Relaxed crystal structures

LaHTe (P4/nmm), relaxed in r2SCAN+rVV10:
{"group": "P4/nmm", "origin": 2, "cell": {"a": 4.37, "c": 7.059}, "sites": [["La", "2c", 0.25, 0.25, 0.1787], ["H", "2a", 0.75, 0.25, 0], ["Te", "2c", 0.25, 0.25, 0.6685]]}

CsHTe (P4/nmm), relaxed in r2SCAN+rVV10:
{"group": "P4/nmm", "origin": 2, "cell": {"a": 6.828, "c": 4.322}, "sites": [["Cs", "2a", 0.75, 0.25, 0], ["Te", "2c", 0.25, 0.25, 0.4858], ["H", "2c", 0.25, 0.25, 0.8728]]}

RaHI (P4/nmm), relaxed in r2SCAN+rVV10:
{"group": "P4/nmm", "origin": 2, "cell": {"a": 4.867, "c": 7.8}, "sites": [["Ra", "2c", 0.25, 0.25, 0.1764], ["H", "2a", 0.75, 0.25, 0], ["I", "2c", 0.25, 0.25, 0.6586]]}
